Relaxed crystal structures

CdInAlS4 (I-4), relaxed in r2SCAN:
{"group": "I-4", "cell": {"a": 5.564, "c": 10.931}, "sites": [["Cd", "2a", 0, 0, 0], ["In", "2c", 0, 0.5, 0.25], ["Al", "2b", 0, 0, 0.5], ["S", "8g", 0.2153, 0.2406, 0.6262]]}
